Relaxed structures from a DFT study of the reaction BH3(g) → BH2* + H* (dissociative adsorption) at two neighbouring rebonded atoms at a step's foot (bare Ge and bare Ge) on otherwise H-covered Si(001)-2×1 with rebonded SB steps

They can include metastable forms and reference structures, such as a clean host or a free molecule. Learned potentials proposed many of the starting structures, and made any amorphous part.

A slab (BGe2H93Si202), relaxed in r2SCAN+rVV10 with the first 128 atoms held:
298
Lattice="15.3748 0 0 0 30.7495 0 0 0 25" pbc="T T F"
H 1.922 0.789 6
H 5.766 0.789 6
H 9.609 0.789 6
H 13.453 0.789 6
H 1.922 3.055 6
H 5.766 3.055 6
H 9.609 3.055 6
H 13.453 3.055 6
H 1.922 4.633 6
H 5.766 4.633 6
H 9.609 4.633 6
H 13.453 4.633 6
H 1.922 6.899 6
H 5.766 6.899 6
H 9.609 6.899 6
H 13.453 6.899 6
H 1.922 8.476 6
H 5.766 8.476 6
H 9.609 8.476 6
H 13.453 8.476 6
H 1.922 10.742 6
H 5.766 10.742 6
H 9.609 10.742 6
H 13.453 10.742 6
H 1.922 12.32 6
H 5.766 12.32 6
H 9.609 12.32 6
H 13.453 12.32 6
H 1.922 14.586 6
H 5.766 14.586 6
H 9.609 14.586 6
H 13.453 14.586 6
H 1.922 16.164 6
H 5.766 16.164 6
H 9.609 16.164 6
H 13.453 16.164 6
H 1.922 18.43 6
H 5.766 18.43 6
H 9.609 18.43 6
H 13.453 18.43 6
H 1.922 20.007 6
H 5.766 20.007 6
H 9.609 20.007 6
H 13.453 20.007 6
H 1.922 22.273 6
H 5.766 22.273 6
H 9.609 22.273 6
H 13.453 22.273 6
H 1.922 23.851 6
H 5.766 23.851 6
H 9.609 23.851 6
H 13.453 23.851 6
H 1.922 26.117 6
H 5.766 26.117 6
H 9.609 26.117 6
H 13.453 26.117 6
H 1.922 27.695 6
H 5.766 27.695 6
H 9.609 27.695 6
H 13.453 27.695 6
H 1.922 29.961 6
H 5.766 29.961 6
H 9.609 29.961 6
H 13.453 29.961 6
Si 1.922 1.922 6.968
Si 5.766 1.922 6.968
Si 9.609 1.922 6.968
Si 13.453 1.922 6.968
Si 1.922 5.766 6.968
Si 5.766 5.766 6.968
Si 9.609 5.766 6.968
Si 13.453 5.766 6.968
Si 1.922 9.609 6.968
Si 5.766 9.609 6.968
Si 9.609 9.609 6.968
Si 13.453 9.609 6.968
Si 1.922 13.453 6.968
Si 5.766 13.453 6.968
Si 9.609 13.453 6.968
Si 13.453 13.453 6.968
Si 1.922 17.297 6.968
Si 5.766 17.297 6.968
Si 9.609 17.297 6.968
Si 13.453 17.297 6.968
Si 1.922 21.14 6.968
Si 5.766 21.14 6.968
Si 9.609 21.14 6.968
Si 13.453 21.14 6.968
Si 1.922 24.984 6.968
Si 5.766 24.984 6.968
Si 9.609 24.984 6.968
Si 13.453 24.984 6.968
Si 1.922 28.828 6.968
Si 5.766 28.828 6.968
Si 9.609 28.828 6.968
Si 13.453 28.828 6.968
Si 0 1.922 8.327
Si 3.844 1.922 8.327
Si 7.687 1.922 8.327
Si 11.531 1.922 8.327
Si 0 5.766 8.327
Si 3.844 5.766 8.327
Si 7.687 5.766 8.327
Si 11.531 5.766 8.327
Si 0 9.609 8.327
Si 3.844 9.609 8.327
Si 7.687 9.609 8.327
Si 11.531 9.609 8.327
Si 0 13.453 8.327
Si 3.844 13.453 8.327
Si 7.687 13.453 8.327
Si 11.531 13.453 8.327
Si 0 17.297 8.327
Si 3.844 17.297 8.327
Si 7.687 17.297 8.327
Si 11.531 17.297 8.327
Si 0 21.14 8.327
Si 3.844 21.14 8.327
Si 7.687 21.14 8.327
Si 11.531 21.14 8.327
Si 0 24.984 8.327
Si 3.844 24.984 8.327
Si 7.687 24.984 8.327
Si 11.531 24.984 8.327
Si 0 28.828 8.327
Si 3.844 28.828 8.327
Si 7.687 28.828 8.327
Si 11.531 28.828 8.327
Si -0.001 3.843 9.63
Si 3.842 3.843 9.63
Si 7.688 3.844 9.631
Si 11.53 3.844 9.63
Si 3.876 11.518 9.64
Si 7.644 11.533 9.599
Si 11.589 11.535 9.595
Si 15.336 11.52 9.638
Si 3.863 26.911 9.616
Si 7.668 26.911 9.616
Si 11.551 26.911 9.615
Si 15.355 26.911 9.615
Si 3.868 15.379 9.672
Si 7.661 15.381 9.668
Si 11.562 15.383 9.667
Si 15.349 15.379 9.671
Si 3.876 19.219 9.711
Si 7.655 19.219 9.711
Si 11.565 19.22 9.71
Si 15.343 19.219 9.71
Si 3.869 23.057 9.669
Si 7.663 23.057 9.668
Si 11.557 23.057 9.668
Si 15.35 23.057 9.668
Si 3.84 7.719 9.798
Si 7.672 7.711 9.781
Si 11.55 7.708 9.78
Si 15.362 7.723 9.805
Si 3.846 30.719 9.795
Si 7.685 30.719 9.794
Si 11.533 30.719 9.794
Si 15.372 30.719 9.794
Si 9.618 11.575 10.761
Si 1.92 3.842 10.945
Si 5.765 3.836 10.942
Si 9.609 3.846 10.946
Si 13.452 3.842 10.944
Si 1.918 11.493 10.874
Si 9.612 15.409 10.941
Si 1.922 26.939 10.869
Si 9.609 26.943 10.869
Si 5.79 11.55 11.017
Si 13.433 11.547 11.021
Si 1.921 15.376 10.958
Si 1.922 19.217 11.007
Si 9.61 19.23 11.004
Si 1.922 23.055 10.953
Si 9.61 23.062 10.951
Si 5.766 26.857 10.957
Si 13.453 26.858 10.957
Si 5.768 15.42 11.079
Si 13.453 15.417 11.08
Si 5.766 23.009 11.072
Si 13.454 23.01 11.072
Si 9.611 7.727 11.169
Si 1.916 7.756 11.239
Si 5.766 19.217 11.173
Si 13.455 19.219 11.172
Si 1.921 30.678 11.234
Si 5.766 30.658 11.245
Si 9.609 30.681 11.234
Si 13.453 30.659 11.245
Si 5.763 7.76 11.255
Si 13.442 7.787 11.276
Si 9.632 13.423 12.135
Si 1.918 13.388 12.17
Si 1.922 25.043 12.161
Si 9.61 25.048 12.161
Si 9.702 9.861 12.269
Si 1.922 17.267 12.305
Si 9.614 17.286 12.303
Si 1.922 21.167 12.304
Si 9.61 21.177 12.303
Si 5.766 24.967 12.338
Si 13.453 24.967 12.338
Si 1.92 2.008 12.428
Si 5.766 2 12.428
Si 9.609 2.011 12.428
Si 13.451 2.003 12.427
Si 1.919 5.675 12.431
Si 5.763 5.67 12.428
Si 9.611 5.683 12.429
Si 13.45 5.68 12.427
Si 5.768 13.465 12.364
Si 13.44 13.464 12.361
Si 1.902 9.847 12.53
Si 1.922 28.587 12.525
Si 9.609 28.591 12.525
Si 5.748 9.824 12.646
Si 5.765 17.271 12.557
Si 13.456 17.273 12.552
Si 5.766 21.165 12.556
Si 13.454 21.166 12.554
Si 5.765 28.557 12.559
Si 13.453 28.558 12.559
Si 13.385 9.863 12.674
Si 3.843 2.633 13.642
Si 7.687 2.64 13.642
Si 11.531 2.64 13.643
Si 15.372 2.636 13.642
Si 3.841 5.044 13.644
Si 15.37 5.046 13.644
Si 7.688 5.052 13.642
Si 11.531 5.051 13.645
Ge 7.893 10.666 13.62
Si 0.057 13.129 13.58
Si 3.776 13.133 13.584
Si 11.449 13.141 13.583
Si 7.786 13.213 13.559
Si 0.063 25.303 13.567
Si 3.782 25.303 13.567
Si 7.75 25.307 13.566
Si 11.469 25.307 13.566
Si 0.024 27.802 13.736
Si 3.82 27.802 13.736
Si 7.711 27.804 13.736
Si 11.508 27.805 13.736
Si 0.011 10.626 13.767
Si 3.788 10.632 13.767
Si 0.115 17.181 13.805
Si 3.728 17.181 13.806
Si 7.807 17.203 13.801
Si 11.421 17.197 13.802
Si 0.116 21.257 13.803
Si 3.729 21.257 13.804
Si 7.804 21.266 13.803
Si 11.417 21.265 13.802
Ge 11.326 10.6 13.897
Si 0.707 15.068 14.906
Si 3.127 15.072 14.91
Si 8.425 15.114 14.917
Si 10.837 15.089 14.898
Si 0.712 23.37 14.9
Si 3.132 23.37 14.9
Si 8.4 23.377 14.901
Si 10.821 23.376 14.901
H -0.002 2.107 15.039
H 3.843 2.106 15.039
H 7.688 2.115 15.04
H 11.53 2.111 15.039
H 3.845 5.571 15.041
H 7.686 5.58 15.038
H 11.529 5.577 15.042
H 15.373 5.572 15.042
Si 0.714 19.219 14.98
Si 3.129 19.22 14.981
Si 8.406 19.234 14.982
Si 10.821 19.231 14.98
H 8.74 10.236 15.062
H 0.04 28.293 15.146
H 3.804 28.293 15.146
H 7.726 28.296 15.145
H 11.492 28.296 15.145
H 3.745 10.149 15.178
H 0.09 10.155 15.181
H 9.996 8.68 15.439
B 10.084 9.877 15.471
H 0.224 15.075 16.319
H 3.614 15.073 16.322
H 7.912 15.088 16.319
H 11.328 15.092 16.309
H 0.227 23.369 16.313
H 3.617 23.369 16.314
H 7.915 23.375 16.314
H 11.306 23.375 16.314
H 0.221 19.219 16.39
H 3.623 19.219 16.391
H 7.911 19.229 16.391
H 11.315 19.23 16.39
H 10.095 10.449 16.523

A slab (BGe2H93Si202), relaxed in r2SCAN+rVV10 with the first 128 atoms held:
298
Lattice="15.3748 0 0 0 30.7495 0 0 0 25" pbc="T T F"
H 1.922 0.789 6
H 5.766 0.789 6
H 9.609 0.789 6
H 13.453 0.789 6
H 1.922 3.055 6
H 5.766 3.055 6
H 9.609 3.055 6
H 13.453 3.055 6
H 1.922 4.633 6
H 5.766 4.633 6
H 9.609 4.633 6
H 13.453 4.633 6
H 1.922 6.899 6
H 5.766 6.899 6
H 9.609 6.899 6
H 13.453 6.899 6
H 1.922 8.476 6
H 5.766 8.476 6
H 9.609 8.476 6
H 13.453 8.476 6
H 1.922 10.742 6
H 5.766 10.742 6
H 9.609 10.742 6
H 13.453 10.742 6
H 1.922 12.32 6
H 5.766 12.32 6
H 9.609 12.32 6
H 13.453 12.32 6
H 1.922 14.586 6
H 5.766 14.586 6
H 9.609 14.586 6
H 13.453 14.586 6
H 1.922 16.164 6
H 5.766 16.164 6
H 9.609 16.164 6
H 13.453 16.164 6
H 1.922 18.43 6
H 5.766 18.43 6
H 9.609 18.43 6
H 13.453 18.43 6
H 1.922 20.007 6
H 5.766 20.007 6
H 9.609 20.007 6
H 13.453 20.007 6
H 1.922 22.273 6
H 5.766 22.273 6
H 9.609 22.273 6
H 13.453 22.273 6
H 1.922 23.851 6
H 5.766 23.851 6
H 9.609 23.851 6
H 13.453 23.851 6
H 1.922 26.117 6
H 5.766 26.117 6
H 9.609 26.117 6
H 13.453 26.117 6
H 1.922 27.695 6
H 5.766 27.695 6
H 9.609 27.695 6
H 13.453 27.695 6
H 1.922 29.961 6
H 5.766 29.961 6
H 9.609 29.961 6
H 13.453 29.961 6
Si 1.922 1.922 6.968
Si 5.766 1.922 6.968
Si 9.609 1.922 6.968
Si 13.453 1.922 6.968
Si 1.922 5.766 6.968
Si 5.766 5.766 6.968
Si 9.609 5.766 6.968
Si 13.453 5.766 6.968
Si 1.922 9.609 6.968
Si 5.766 9.609 6.968
Si 9.609 9.609 6.968
Si 13.453 9.609 6.968
Si 1.922 13.453 6.968
Si 5.766 13.453 6.968
Si 9.609 13.453 6.968
Si 13.453 13.453 6.968
Si 1.922 17.297 6.968
Si 5.766 17.297 6.968
Si 9.609 17.297 6.968
Si 13.453 17.297 6.968
Si 1.922 21.14 6.968
Si 5.766 21.14 6.968
Si 9.609 21.14 6.968
Si 13.453 21.14 6.968
Si 1.922 24.984 6.968
Si 5.766 24.984 6.968
Si 9.609 24.984 6.968
Si 13.453 24.984 6.968
Si 1.922 28.828 6.968
Si 5.766 28.828 6.968
Si 9.609 28.828 6.968
Si 13.453 28.828 6.968
Si 0 1.922 8.327
Si 3.844 1.922 8.327
Si 7.687 1.922 8.327
Si 11.531 1.922 8.327
Si 0 5.766 8.327
Si 3.844 5.766 8.327
Si 7.687 5.766 8.327
Si 11.531 5.766 8.327
Si 0 9.609 8.327
Si 3.844 9.609 8.327
Si 7.687 9.609 8.327
Si 11.531 9.609 8.327
Si 0 13.453 8.327
Si 3.844 13.453 8.327
Si 7.687 13.453 8.327
Si 11.531 13.453 8.327
Si 0 17.297 8.327
Si 3.844 17.297 8.327
Si 7.687 17.297 8.327
Si 11.531 17.297 8.327
Si 0 21.14 8.327
Si 3.844 21.14 8.327
Si 7.687 21.14 8.327
Si 11.531 21.14 8.327
Si 0 24.984 8.327
Si 3.844 24.984 8.327
Si 7.687 24.984 8.327
Si 11.531 24.984 8.327
Si 0 28.828 8.327
Si 3.844 28.828 8.327
Si 7.687 28.828 8.327
Si 11.531 28.828 8.327
Si 0.002 3.843 9.63
Si 3.845 3.843 9.63
Si 7.688 3.844 9.63
Si 11.53 3.844 9.631
Si 3.883 11.52 9.638
Si 7.629 11.535 9.595
Si 11.574 11.533 9.599
Si 15.342 11.518 9.64
Si 3.863 26.911 9.615
Si 7.668 26.911 9.615
Si 11.551 26.911 9.616
Si 15.355 26.911 9.616
Si 3.87 15.379 9.671
Si 7.657 15.383 9.667
Si 11.557 15.382 9.668
Si 15.35 15.379 9.673
Si 3.875 19.219 9.71
Si 7.653 19.22 9.71
Si 11.563 19.219 9.711
Si 15.342 19.219 9.711
Si 3.868 23.057 9.668
Si 7.662 23.057 9.668
Si 11.556 23.057 9.668
Si 15.35 23.057 9.669
Si 0.004 7.719 9.798
Si 3.856 7.723 9.805
Si 7.669 7.708 9.78
Si 11.546 7.711 9.781
Si 3.846 30.719 9.794
Si 7.686 30.719 9.794
Si 11.533 30.719 9.794
Si 15.373 30.719 9.795
Si 9.6 11.576 10.76
Si 1.923 3.842 10.945
Si 5.766 3.842 10.944
Si 9.609 3.846 10.946
Si 13.454 3.836 10.942
Si 1.926 11.493 10.874
Si 9.607 15.409 10.941
Si 1.922 26.939 10.869
Si 9.609 26.943 10.869
Si 5.785 11.546 11.021
Si 13.428 11.55 11.017
Si 1.923 15.376 10.958
Si 1.922 19.217 11.007
Si 9.608 19.231 11.004
Si 1.922 23.055 10.953
Si 9.609 23.062 10.951
Si 5.765 26.858 10.957
Si 13.453 26.857 10.957
Si 5.766 15.417 11.08
Si 13.451 15.42 11.079
Si 5.765 23.01 11.072
Si 13.453 23.009 11.072
Si 9.607 7.727 11.168
Si 1.928 7.756 11.239
Si 5.764 19.219 11.172
Si 13.453 19.217 11.173
Si 1.922 30.678 11.234
Si 5.766 30.659 11.245
Si 9.609 30.681 11.234
Si 13.453 30.658 11.245
Si 5.777 7.787 11.277
Si 13.456 7.76 11.255
Si 9.586 13.423 12.135
Si 1.926 13.388 12.17
Si 1.922 25.043 12.161
Si 9.609 25.048 12.161
Si 9.516 9.862 12.269
Si 1.922 17.267 12.305
Si 9.604 17.286 12.303
Si 1.921 21.167 12.304
Si 9.608 21.177 12.303
Si 5.765 24.967 12.338
Si 13.453 24.967 12.338
Si 1.924 2.008 12.428
Si 5.768 2.003 12.427
Si 9.609 2.011 12.429
Si 13.453 2.001 12.428
Si 1.925 5.675 12.431
Si 5.768 5.68 12.427
Si 9.608 5.683 12.429
Si 13.456 5.67 12.428
Si 5.779 13.464 12.362
Si 13.451 13.465 12.364
Si 1.941 9.846 12.53
Si 1.922 28.587 12.525
Si 9.609 28.591 12.525
Si 13.47 9.825 12.646
Si 5.763 17.273 12.552
Si 13.453 17.271 12.558
Si 5.764 21.166 12.554
Si 13.453 21.165 12.556
Si 5.765 28.558 12.559
Si 13.453 28.557 12.559
Si 5.833 9.863 12.675
Si 0 2.633 13.642
Si 3.847 2.636 13.642
Si 7.688 2.64 13.643
Si 11.532 2.64 13.642
Si 0.002 5.044 13.644
Si 3.848 5.046 13.644
Si 7.687 5.051 13.645
Si 11.531 5.052 13.642
Ge 11.325 10.666 13.622
Si 0.068 13.133 13.584
Si 3.786 13.129 13.58
Si 7.77 13.141 13.583
Si 11.432 13.214 13.559
Si 0.062 25.303 13.567
Si 3.781 25.303 13.567
Si 7.749 25.307 13.566
Si 11.468 25.307 13.567
Si 0.024 27.802 13.736
Si 3.82 27.802 13.736
Si 7.711 27.805 13.736
Si 11.507 27.804 13.736
Si 0.056 10.632 13.767
Si 3.833 10.626 13.767
Si 0.116 17.181 13.806
Si 3.728 17.181 13.805
Si 7.798 17.197 13.802
Si 11.412 17.203 13.801
Si 0.115 21.256 13.804
Si 3.728 21.257 13.803
Si 7.801 21.265 13.802
Si 11.415 21.266 13.803
Ge 7.893 10.601 13.896
Si 0.716 15.072 14.91
Si 3.137 15.068 14.906
Si 8.382 15.089 14.898
Si 10.794 15.114 14.917
Si 0.711 23.37 14.9
Si 3.132 23.37 14.9
Si 8.398 23.376 14.901
Si 10.819 23.377 14.901
H 0.001 2.106 15.039
H 3.845 2.108 15.039
H 7.689 2.111 15.039
H 11.531 2.115 15.04
H -0.001 5.571 15.041
H 3.846 5.572 15.042
H 7.69 5.577 15.042
H 11.532 5.58 15.038
Si 0.715 19.22 14.981
Si 3.129 19.219 14.98
Si 8.397 19.231 14.98
Si 10.812 19.234 14.982
H 10.476 10.241 15.063
H 0.039 28.293 15.146
H 3.804 28.293 15.146
H 7.726 28.296 15.145
H 11.492 28.296 15.145
H 0.099 10.149 15.178
H 3.753 10.155 15.181
H 9.226 8.678 15.429
B 9.136 9.874 15.469
H 0.229 15.073 16.322
H 3.62 15.075 16.319
H 7.89 15.092 16.309
H 11.307 15.087 16.319
H 0.227 23.369 16.314
H 3.616 23.369 16.313
H 7.913 23.375 16.314
H 11.304 23.375 16.314
H 0.221 19.219 16.391
H 3.623 19.219 16.39
H 7.904 19.23 16.39
H 11.308 19.23 16.391
H 9.121 10.439 16.524
